Relaxed structures from a DFT study of these cases:
- a regular Si-Si bond with added F near the interface of nitrided SiO2 on Si(001)
- a regular Si-Si bond near the interface of nitrided SiO2 on Si(001)

They can include metastable forms and reference structures, such as a clean host or a free molecule. Learned potentials proposed many of the starting structures, and made any amorphous part.

A periodic cell (FH5N9O79Si169, charge +1), relaxed in r2SCAN:
263
Lattice="12.1738 0 0 0 12.1738 0 0.1774 0.0424 29.7856" pbc="T T T"
O 0.754 5.749 0.108
O 4.869 9.829 0.167
O 7.218 2.568 0.298
Si 10.7 11.701 0.321
Si 1.615 0.268 0.353
Si 8.767 3.023 0.538
Si 4.044 5.352 0.533
O 1.293 3.399 0.645
Si 10.779 7.854 0.578
Si 6.367 10.35 0.598
Si 5.786 1.891 0.658
Si 8.502 6.972 0.709
Si 3.42 9.259 0.706
Si 0.084 6.31 1.534
Si 9.796 1.237 1.724
Si 1.417 2.187 1.736
Si 3.77 7.263 1.847
Si 10.948 9.852 1.794
Si 4.859 3.64 1.898
Si 8.612 4.935 1.862
Si 7.372 8.626 1.878
Si 6.112 0.018 1.999
Si 2.425 10.918 1.954
Si 11.647 1.818 3.089
Si 10.563 5.398 3.056
Si 1.853 6.714 3.093
Si 8.037 0.597 3.214
Si 3.083 2.941 3.245
Si 6.747 4.298 3.187
Si 5.586 7.882 3.197
Si 9.176 9.267 3.236
Si 0.602 10.277 3.227
Si 4.245 11.622 3.29
Si 9.844 7.277 4.394
Si 7.383 2.454 4.531
Si 11.055 3.622 4.51
Si 2.434 4.854 4.479
Si 1.265 8.467 4.543
Si 4.95 9.726 4.509
Si 0.042 12.175 4.513
Si 6.156 6.084 4.583
Si 3.699 1.222 4.692
Si 8.594 11.012 4.663
Si 11.603 7.832 5.841
Si 3.154 9.049 5.831
Si 5.575 1.842 5.946
Si 9.211 3.064 5.889
Si 0.663 4.238 5.904
Si 4.281 5.456 5.866
Si 8.029 6.706 5.855
Si 6.731 10.365 5.933
Si 1.826 0.583 5.955
Si 10.453 11.602 5.963
Si 7.38 8.523 7.248
Si 10.981 9.649 7.189
Si 2.577 10.868 7.164
Si 9.8 1.258 7.304
Si 1.26 2.442 7.312
Si 4.922 3.672 7.273
Si 8.597 4.901 7.259
Si 0.046 6.067 7.266
Si 3.715 7.269 7.261
Si 6.133 12.182 7.304
Si 0.811 9.916 8.342
Si 7.964 0.645 8.64
Si 3.096 3.06 8.645
Si 6.747 4.318 8.623
Si 10.381 5.58 8.641
Si 1.89 6.649 8.624
Si 5.543 7.906 8.614
Si 9.18 9.162 8.639
Si 4.292 11.553 8.643
Si 11.552 2.038 8.678
F 0.435 11.441 9.124
Si 3.666 1.225 9.983
Si 7.351 2.482 9.97
Si 10.984 3.829 10.046
Si 2.514 4.879 10.036
Si 6.147 6.125 10.027
Si 9.766 7.37 10.031
Si 4.912 9.727 9.987
Si 8.568 10.995 9.988
Si 1.289 8.424 10.059
Si 12.084 0.454 10.299
Si 5.51 1.862 11.301
Si 9.163 3.13 11.341
Si 6.732 10.357 11.338
Si 0.676 4.331 11.402
Si 4.322 5.558 11.414
Si 7.958 6.738 11.412
Si 11.582 7.952 11.413
Si 3.093 9.148 11.395
Si 10.344 11.6 11.418
Si 1.903 0.699 11.473
Si 6.073 0.026 12.637
Si 9.801 1.322 12.68
Si 4.977 3.693 12.689
Si 1.311 2.531 12.794
Si 8.57 4.9 12.77
Si 12.213 6.131 12.781
Si 3.705 7.38 12.84
Si 7.334 8.572 12.758
Si 11.001 9.797 12.789
Si 2.405 10.955 12.768
Si 7.923 0.694 13.89
Si 4.263 11.578 14.048
Si 11.637 1.851 14.081
Si 3.203 3.106 14.069
Si 6.754 4.274 14.132
Si 10.408 5.441 14.141
Si 9.15 9.203 14.114
Si 1.825 6.767 14.167
Si 5.56 8.003 14.213
Si 0.606 10.381 14.226
Si 8.518 11.157 15.321
Si 3.748 1.248 15.399
Si 7.384 2.391 15.397
Si 2.52 4.885 15.401
Si 9.784 7.312 15.391
Si 11.03 3.602 15.524
Si 6.153 6.072 15.514
Si 12.177 0.078 15.556
Si 1.175 8.548 15.623
Si 4.952 9.908 15.567
Si 10.102 0.026 16.715
Si 5.738 1.3 16.658
Si 9.351 2.437 16.697
Si 0.875 3.899 16.733
Si 7.927 6.992 16.739
Si 6.611 11.244 16.718
Si 1.859 0.942 16.762
Si 4.167 5.852 16.757
Si 3.182 8.921 16.827
Si 11.373 8.086 16.904
O 3.712 7.392 17.047
O 7.249 8.509 17.022
H 10.785 9.454 16.953
O 1.387 2.433 17.293
H 5.547 1.855 18.024
O 0.726 4.918 17.989
O 2.324 12.176 18.024
O 9.008 3.236 18.127
O 4.225 5.192 18.248
N 9.95 11.356 18.254
O 0.408 10.501 18.386
N 7.175 10.816 18.373
Si 7.034 9.111 18.533
N 3.003 9.514 18.464
Si 1.945 10.818 18.838
Si 8.404 6.695 19.036
O 5.558 8.732 19.031
Si 8.464 11.678 19.118
Si 11.192 10.594 19.22
O 8.184 1.106 19.297
Si 11.186 7.477 19.259
O 8.128 8.29 19.425
Si 8.37 2.708 19.528
O 7.134 5.846 19.543
Si 0.837 5.241 19.571
Si 4.066 8.758 19.628
N 9.944 6.215 19.684
Si 3.802 5.613 19.766
O 0.422 6.809 19.752
O 6.892 3.296 19.899
O 3.696 7.217 19.971
O 2.337 4.995 20.109
N 10.962 9.033 20.055
O 11.876 4.352 20.307
O 1.95 11.047 20.433
O 11.33 11.718 20.401
Si 6.54 4.743 20.557
O 8.754 11.158 20.629
Si 10.357 4.805 20.716
O 4.944 4.945 20.703
N 9.387 3.305 20.809
O 4.053 9.654 20.981
Si 10.084 11.68 21.441
Si 2.914 10.596 21.654
Si 10.738 9.019 21.796
O 7.348 5.005 21.939
O 9.819 0.903 22.11
O 9.431 8.185 22.247
Si 9.304 2.407 22.325
O 10.479 5.35 22.258
O 3.467 11.966 22.301
O 10.487 10.498 22.439
O 12.048 8.47 22.577
O 2.173 9.716 22.772
O 7.838 2.248 23.038
O 5.846 0.51 23.085
O 10.377 3.016 23.351
Si 7.053 5.644 23.395
Si 10.993 4.492 23.541
O 5.459 5.509 23.482
O 7.431 7.212 23.548
Si 4.307 0.33 23.558
O 0.427 4.437 23.598
Si 0.954 9.097 23.612
Si 8.741 8.16 23.725
Si 6.987 1.229 23.989
O 2.904 5.222 24
O 3.858 1.784 24.152
O 8.389 9.646 24.296
O 7.808 4.774 24.534
O 7.928 0.076 24.568
Si 4.373 5.421 24.643
O 1.438 7.894 24.577
O 0.366 10.253 24.564
Si 1.576 4.628 24.708
H 9.659 7.525 24.664
O 4.151 11.403 24.737
O 10.389 5.038 24.933
Si 8.735 10.989 25.147
O 10.291 11.442 25.088
O 6.189 1.953 25.244
Si 4.632 2.457 25.439
O 1.871 3.276 25.54
O 4.66 4.079 25.509
O 4.508 6.785 25.501
Si 8.985 4.63 25.642
Si 11.665 10.904 25.737
O 1.102 5.639 25.855
Si 0.902 7.213 25.944
O 5.358 9.383 25.876
Si 4.357 10.645 26.131
O 9.06 3.125 26.239
O 11.504 7.437 26.207
Si 5.263 7.858 26.453
O 0.366 12.039 26.481
O 2.975 9.997 26.702
O 8.359 10.745 26.701
O 6.741 7.351 26.784
N 3.77 2.028 26.893
O 8.712 5.631 26.86
O 11.259 9.875 26.91
Si 2.287 2.913 27.063
O 1.698 7.767 27.223
O 4.858 11.73 27.246
O 9.219 8.18 27.252
Si 10.817 8.39 27.308
O 10.799 1.466 27.469
Si 8.145 6.997 27.476
Si 9.398 2.247 27.565
H 7.268 1.327 27.727
O 1.154 2.007 27.739
Si 2.866 8.731 27.719
Si 12.247 0.828 27.75
N 8.231 1.035 27.834
O 4.3 7.957 27.759
Si 4.208 0.827 28.037
O 2.342 4.226 28.039
Si 8.439 11.537 28.109
O 9.543 3.29 28.82
O 11.357 8.07 28.786
O 9.855 11.315 28.893
O 2.946 0.386 28.96
O 5.338 1.459 29.01
O 7.291 10.847 29.019
O 7.925 6.784 29.052
H 5.137 5.583 29.163
O 2.558 9.18 29.23
N 0.212 0.087 29.336
Si 2.098 4.678 29.589

A periodic cell (FH5N9O79Si169, charge +1), relaxed in r2SCAN:
263
Lattice="12.1738 0 0 0 12.1738 0 0.1774 0.0424 29.7856" pbc="T T T"
O 0.732 5.79 0.108
O 4.859 9.878 0.16
O 7.209 2.609 0.305
Si 10.696 11.734 0.323
Si 1.61 0.305 0.354
Si 8.76 3.063 0.545
Si 4.019 5.408 0.526
O 1.28 3.443 0.647
Si 10.756 7.904 0.583
Si 6.357 10.385 0.602
Si 5.776 1.927 0.651
Si 8.475 7.021 0.716
Si 3.413 9.307 0.703
Si 0.069 6.367 1.532
Si 9.785 1.273 1.723
Si 1.407 2.227 1.732
Si 3.758 7.32 1.847
Si 10.937 9.893 1.805
Si 4.833 3.683 1.871
Si 8.6 4.987 1.864
Si 7.343 8.667 1.904
Si 6.099 0.054 1.998
Si 2.415 10.958 1.959
Si 11.637 1.86 3.084
Si 10.549 5.474 3.063
Si 1.839 6.796 3.086
Si 8.024 0.632 3.21
Si 3.073 2.983 3.24
Si 6.71 4.354 3.157
Si 5.546 7.94 3.234
Si 9.162 9.309 3.243
Si 0.592 10.321 3.235
Si 4.234 11.658 3.296
Si 2.443 4.93 4.434
Si 9.851 7.349 4.438
Si 0.029 0.047 4.514
Si 7.331 2.505 4.482
Si 11.042 3.68 4.483
Si 6.137 6.122 4.585
Si 1.252 8.528 4.574
Si 4.893 9.779 4.568
Si 3.69 1.258 4.69
Si 8.579 11.047 4.665
Si 9.147 3.154 5.806
Si 0.66 4.364 5.833
Si 5.567 1.871 5.946
Si 4.264 5.501 5.87
Si 8.012 6.749 5.853
Si 11.599 7.953 5.908
Si 3.082 9.148 5.927
Si 6.721 10.393 5.938
Si 1.815 0.63 5.953
Si 10.441 11.643 5.961
Si 9.705 1.34 7.178
Si 1.3 2.572 7.191
Si 8.576 4.939 7.247
Si 6.145 0.032 7.308
Si 4.907 3.697 7.273
Si 0.043 6.135 7.267
Si 3.693 7.308 7.275
Si 7.366 8.547 7.253
Si 11.014 9.772 7.302
Si 2.476 10.967 7.303
Si 11.473 2.306 8.335
Si 7.985 0.652 8.646
Si 6.743 4.321 8.62
Si 10.378 5.592 8.623
Si 1.89 6.652 8.646
Si 5.54 7.908 8.621
Si 9.173 9.164 8.637
Si 4.316 11.562 8.649
Si 3.091 3.056 8.652
Si 0.723 10.184 8.67
F 11.905 0.869 9.24
Si 3.686 1.203 9.986
Si 7.353 2.477 9.964
Si 10.989 3.819 10.02
Si 2.524 4.871 10.036
Si 6.151 6.119 10.029
Si 9.773 7.368 10.035
Si 4.913 9.718 9.998
Si 8.583 10.974 9.998
Si 1.298 8.404 10.078
Si 0.205 11.739 10.306
Si 5.525 1.839 11.306
Si 9.186 3.073 11.321
Si 6.743 10.331 11.342
Si 0.696 4.261 11.383
Si 4.338 5.522 11.419
Si 7.974 6.705 11.41
Si 11.603 7.888 11.431
Si 3.113 9.087 11.417
Si 10.383 11.466 11.448
Si 1.96 0.548 11.465
Si 9.861 1.245 12.634
Si 6.091 12.167 12.642
Si 1.304 2.414 12.733
Si 4.991 3.656 12.693
Si 8.594 4.85 12.757
Si 12.224 6.052 12.78
Si 7.346 8.533 12.764
Si 10.994 9.688 12.849
Si 2.472 10.869 12.824
Si 3.727 7.324 12.857
Si 7.972 0.64 13.86
Si 3.192 3.034 14.028
Si 11.656 1.788 14.071
Si 6.778 4.228 14.126
Si 10.42 5.383 14.146
Si 4.311 11.525 14.085
Si 1.835 6.705 14.167
Si 5.58 7.953 14.225
Si 9.143 9.128 14.162
Si 0.625 10.32 14.24
Si 8.532 11.113 15.324
Si 3.763 1.208 15.397
Si 7.42 2.337 15.371
Si 2.529 4.813 15.387
Si 9.791 7.237 15.419
Si 11.05 3.541 15.515
Si 6.175 6.019 15.52
Si 12.195 0.024 15.558
Si 1.19 8.487 15.63
Si 4.985 9.853 15.594
Si 5.763 1.27 16.642
Si 9.37 2.39 16.694
Si 0.888 3.846 16.734
Si 4.18 5.789 16.749
Si 6.627 11.211 16.726
Si 10.118 12.155 16.716
Si 1.877 0.895 16.762
Si 7.933 6.938 16.764
Si 3.198 8.863 16.832
Si 11.384 8.044 16.91
H 10.798 9.414 16.941
O 3.72 7.329 17.039
O 7.269 8.466 17.032
O 1.399 2.381 17.3
H 5.594 1.846 18.001
O 0.732 4.871 17.987
O 2.349 12.123 18.017
O 9.022 3.2 18.119
O 4.236 5.139 18.245
N 9.966 11.319 18.258
O 0.421 10.464 18.386
N 7.194 10.784 18.379
Si 7.05 9.079 18.538
N 3.012 9.459 18.467
Si 1.961 10.771 18.835
O 5.572 8.704 19.033
Si 8.412 6.668 19.057
Si 8.483 11.647 19.123
Si 11.209 10.565 19.226
O 8.203 1.076 19.298
Si 11.199 7.451 19.265
O 8.142 8.265 19.438
Si 8.386 2.68 19.525
Si 0.846 5.206 19.566
O 7.143 5.827 19.58
Si 4.082 8.717 19.634
N 9.956 6.19 19.69
O 0.437 6.776 19.745
Si 3.815 5.567 19.763
O 6.91 3.268 19.898
O 3.722 7.172 19.971
O 2.346 4.958 20.103
N 10.981 9.007 20.065
O 11.886 4.327 20.314
O 1.964 11.008 20.429
O 11.346 11.697 20.4
Si 6.548 4.705 20.572
O 8.773 11.135 20.636
Si 10.367 4.782 20.719
O 4.949 4.894 20.704
N 9.399 3.283 20.808
O 4.062 9.616 20.986
Si 10.102 11.665 21.444
Si 2.929 10.572 21.653
Si 10.756 9.003 21.806
O 7.339 4.963 21.964
O 9.833 0.887 22.112
Si 9.313 2.391 22.327
O 10.475 5.335 22.258
O 9.448 8.176 22.258
O 3.478 11.95 22.288
O 10.508 10.486 22.444
O 12.065 8.46 22.592
O 2.188 9.706 22.784
O 7.846 2.237 23.037
O 5.842 0.516 23.077
O 10.378 3.006 23.359
Si 7.041 5.646 23.399
Si 4.303 0.331 23.549
Si 10.981 4.488 23.549
O 5.442 5.547 23.476
O 7.436 7.211 23.533
O 0.415 4.446 23.61
Si 0.963 9.104 23.626
Si 8.746 8.157 23.729
Si 6.982 1.229 23.987
O 2.889 5.246 24.001
O 3.849 1.785 24.142
O 8.397 9.644 24.302
O 7.912 0.07 24.57
O 7.776 4.786 24.559
Si 4.361 5.439 24.639
O 1.441 7.914 24.607
O 0.372 10.276 24.558
Si 1.567 4.645 24.714
H 9.652 7.518 24.677
O 4.145 11.411 24.733
O 10.365 5.042 24.932
Si 8.734 10.994 25.148
O 10.287 11.457 25.077
O 6.179 1.959 25.235
Si 4.623 2.466 25.427
O 1.871 3.293 25.541
O 4.655 4.088 25.487
O 4.492 6.794 25.513
Si 8.965 4.644 25.655
Si 11.663 10.925 25.727
O 1.093 5.651 25.865
O 5.349 9.396 25.877
Si 0.896 7.224 25.965
Si 4.346 10.657 26.13
O 11.498 7.445 26.224
O 9.041 3.141 26.251
Si 5.251 7.872 26.457
O 0.355 12.061 26.479
O 2.963 10.007 26.696
O 8.365 10.763 26.705
O 6.731 7.363 26.779
N 3.767 2.048 26.889
O 8.706 5.649 26.875
O 11.254 9.891 26.895
Si 2.284 2.935 27.066
O 1.691 7.775 27.247
O 9.207 8.202 27.244
O 4.844 11.745 27.244
Si 10.804 8.414 27.307
O 10.793 1.493 27.473
Si 8.134 7.02 27.478
Si 9.389 2.268 27.577
Si 12.24 0.851 27.749
H 7.262 1.344 27.748
O 1.151 2.028 27.738
Si 2.857 8.751 27.725
N 8.227 1.053 27.849
O 4.293 7.979 27.767
Si 4.205 0.848 28.034
O 2.333 4.249 28.041
Si 8.441 11.554 28.113
O 9.537 3.317 28.827
O 11.336 8.116 28.792
O 9.859 11.336 28.894
O 2.946 0.419 28.965
O 5.344 1.479 29
O 7.296 10.861 29.025
O 7.905 6.831 29.055
H 5.113 5.64 29.157
O 2.549 9.22 29.229
N 0.208 0.116 29.338
Si 2.079 4.721 29.586

A periodic cell (FH5N9O79Si169, net moment 1 μB), relaxed in r2SCAN:
263
Lattice="12.1738 0 0 0 12.1738 0 0.1774 0.0424 29.7856" pbc="T T T"
O 0.734 5.758 0.117
O 4.86 9.848 0.161
O 7.209 2.585 0.296
Si 10.693 11.717 0.328
Si 1.61 0.284 0.364
Si 8.757 3.042 0.546
Si 4.025 5.38 0.537
O 1.286 3.399 0.626
Si 10.761 7.873 0.586
Si 6.358 10.364 0.602
Si 5.776 1.91 0.661
Si 8.48 6.993 0.717
Si 3.413 9.28 0.713
Si 0.066 6.328 1.546
Si 9.784 1.255 1.73
Si 1.404 2.207 1.743
Si 10.937 9.867 1.802
Si 4.842 3.663 1.892
Si 8.596 4.959 1.872
Si 3.751 7.288 1.863
Si 7.345 8.64 1.897
Si 6.099 0.033 2
Si 2.414 10.932 1.964
Si 11.633 1.839 3.093
Si 10.543 5.431 3.074
Si 1.831 6.753 3.104
Si 8.021 0.614 3.215
Si 3.072 2.969 3.245
Si 6.724 4.32 3.185
Si 5.553 7.914 3.23
Si 9.159 9.283 3.24
Si 0.587 10.297 3.238
Si 4.236 11.638 3.296
Si 9.843 7.314 4.433
Si 0.027 0.023 4.52
Si 7.354 2.473 4.527
Si 11.042 3.649 4.514
Si 2.42 4.887 4.475
Si 6.136 6.1 4.594
Si 1.245 8.496 4.576
Si 4.896 9.75 4.56
Si 3.683 1.241 4.684
Si 8.576 11.025 4.662
Si 1.818 0.615 5.945
Si 9.183 3.088 5.872
Si 0.651 4.29 5.896
Si 4.263 5.476 5.877
Si 8.014 6.72 5.863
Si 11.587 7.907 5.899
Si 3.085 9.116 5.912
Si 6.715 10.377 5.936
Si 5.556 1.851 5.953
Si 10.425 11.617 5.964
Si 6.121 0.01 7.314
Si 9.757 1.279 7.271
Si 1.224 2.488 7.286
Si 4.906 3.685 7.282
Si 8.59 4.909 7.262
Si 12.21 6.103 7.273
Si 3.683 7.288 7.27
Si 7.354 8.527 7.254
Si 10.984 9.724 7.269
Si 2.448 10.917 7.278
Si 7.96 0.63 8.637
Si 11.519 1.94 8.645
Si 6.747 4.312 8.622
Si 10.393 5.541 8.645
Si 1.871 6.68 8.647
Si 5.524 7.905 8.617
Si 9.156 9.154 8.634
Si 4.285 11.568 8.647
Si 3.087 3.061 8.653
Si 0.622 10.229 8.651
F 1.635 0.551 8.795
Si 0.252 0.081 9.847
Si 3.697 1.231 10.029
Si 7.375 2.475 9.969
Si 11.004 3.746 10.021
Si 2.516 4.889 10.027
Si 6.148 6.12 10.022
Si 9.78 7.351 10.021
Si 1.26 8.467 10.044
Si 4.911 9.733 9.984
Si 8.606 10.988 9.998
Si 5.547 1.866 11.307
Si 9.188 3.106 11.337
Si 6.743 10.351 11.327
Si 10.491 11.592 11.28
Si 0.689 4.282 11.384
Si 4.33 5.543 11.411
Si 7.972 6.723 11.4
Si 11.599 7.92 11.419
Si 3.087 9.132 11.393
Si 1.893 0.611 11.477
Si 6.105 0.017 12.633
Si 9.875 1.255 12.599
Si 4.997 3.682 12.69
Si 7.354 8.564 12.742
Si 11.021 9.803 12.735
Si 1.321 2.466 12.763
Si 8.586 4.881 12.757
Si 12.223 6.086 12.764
Si 3.719 7.365 12.826
Si 2.444 10.927 12.791
Si 7.987 0.658 13.845
Si 3.206 3.075 14.043
Si 11.648 1.826 14.058
Si 6.777 4.259 14.124
Si 10.422 5.419 14.135
Si 9.177 9.195 14.091
Si 4.299 11.56 14.055
Si 1.839 6.74 14.152
Si 5.579 7.985 14.202
Si 0.616 10.353 14.211
Si 8.55 11.138 15.306
Si 3.772 1.234 15.391
Si 7.428 2.361 15.354
Si 2.536 4.858 15.385
Si 9.804 7.301 15.371
Si 12.197 0.057 15.538
Si 11.045 3.576 15.508
Si 6.175 6.056 15.504
Si 1.189 8.524 15.607
Si 4.984 9.89 15.563
Si 5.775 1.291 16.628
Si 1.877 0.925 16.746
Si 9.372 2.418 16.684
Si 0.889 3.877 16.719
Si 4.182 5.834 16.742
Si 7.946 6.983 16.726
Si 6.637 11.232 16.704
Si 10.125 12.186 16.706
Si 3.2 8.903 16.814
Si 11.388 8.072 16.895
O 3.727 7.374 17.046
O 7.266 8.496 17.022
H 10.802 9.44 16.955
O 1.403 2.413 17.287
H 5.611 1.859 17.993
O 0.731 4.892 17.984
O 2.341 12.163 18.016
O 9.016 3.221 18.116
O 4.242 5.177 18.238
N 9.972 11.35 18.254
O 0.425 10.486 18.386
N 7.199 10.808 18.365
Si 7.054 9.104 18.528
N 3.021 9.5 18.455
Si 1.964 10.806 18.825
Si 8.422 6.687 19.024
O 5.58 8.73 19.038
Si 8.485 11.669 19.111
Si 11.202 7.469 19.247
Si 11.21 10.585 19.216
O 8.202 1.095 19.305
O 8.146 8.28 19.422
Si 8.384 2.699 19.518
O 7.153 5.839 19.542
Si 0.85 5.228 19.559
Si 4.083 8.748 19.62
N 9.959 6.206 19.68
O 0.438 6.797 19.742
Si 3.817 5.602 19.752
O 6.908 3.287 19.898
O 3.716 7.205 19.964
O 2.351 4.986 20.099
N 10.979 9.023 20.055
O 11.892 4.348 20.314
O 1.968 11.039 20.423
O 11.349 11.707 20.402
Si 6.554 4.736 20.55
O 8.771 11.149 20.626
Si 10.37 4.8 20.71
O 4.957 4.935 20.694
N 9.4 3.3 20.803
O 4.06 9.638 20.981
Si 10.098 11.674 21.436
Si 2.924 10.588 21.646
Si 10.748 9.014 21.792
O 7.351 4.999 21.939
O 9.832 0.897 22.106
O 9.439 8.185 22.246
Si 9.313 2.401 22.317
O 10.48 5.346 22.255
O 3.476 11.958 22.296
O 10.498 10.493 22.438
O 12.053 8.466 22.585
O 2.176 9.716 22.769
O 7.847 2.243 23.033
O 5.848 0.514 23.081
O 10.382 3.012 23.349
Si 7.055 5.647 23.39
Si 10.991 4.491 23.54
O 5.458 5.524 23.476
O 7.438 7.214 23.543
Si 4.308 0.33 23.554
O 0.425 4.442 23.6
Si 0.957 9.105 23.615
Si 8.748 8.163 23.722
Si 6.989 1.232 23.986
O 2.902 5.234 23.994
O 3.856 1.784 24.148
O 8.393 9.648 24.297
O 7.801 4.777 24.536
O 7.924 0.076 24.568
Si 4.372 5.43 24.637
O 1.442 7.909 24.587
O 0.371 10.267 24.561
Si 1.576 4.638 24.706
H 9.665 7.527 24.662
O 4.152 11.406 24.736
O 10.382 5.037 24.93
Si 8.736 10.993 25.149
O 10.291 11.447 25.084
O 6.186 1.96 25.236
Si 4.628 2.462 25.435
O 1.876 3.288 25.537
O 4.661 4.085 25.496
O 4.504 6.793 25.497
Si 8.979 4.633 25.645
Si 11.665 10.912 25.736
O 1.103 5.65 25.852
Si 0.901 7.223 25.95
O 5.356 9.392 25.878
Si 4.352 10.653 26.134
O 9.051 3.131 26.244
O 11.502 7.439 26.21
Si 5.258 7.866 26.453
O 0.358 12.048 26.485
O 2.971 10.001 26.7
O 8.361 10.755 26.702
O 6.737 7.355 26.777
N 3.768 2.041 26.891
O 8.707 5.639 26.86
O 11.258 9.876 26.902
Si 2.284 2.928 27.065
O 1.695 7.775 27.23
O 9.213 8.188 27.237
O 4.848 11.742 27.246
Si 10.81 8.395 27.309
O 10.793 1.478 27.469
Si 8.14 7.006 27.476
Si 9.39 2.256 27.575
O 1.147 2.019 27.728
Si 2.863 8.74 27.724
Si 12.24 0.839 27.756
N 8.226 1.041 27.841
H 7.261 1.339 27.773
O 4.295 7.964 27.757
Si 4.202 0.841 28.041
O 2.333 4.242 28.037
Si 8.437 11.543 28.115
O 9.532 3.304 28.823
O 11.34 8.078 28.788
O 9.858 11.323 28.89
O 2.939 0.408 28.962
O 5.339 1.474 29.004
O 7.916 6.804 29.049
O 7.29 10.848 29.019
H 5.109 5.617 29.161
O 2.554 9.194 29.23
N 0.207 0.103 29.34
Si 2.084 4.694 29.593
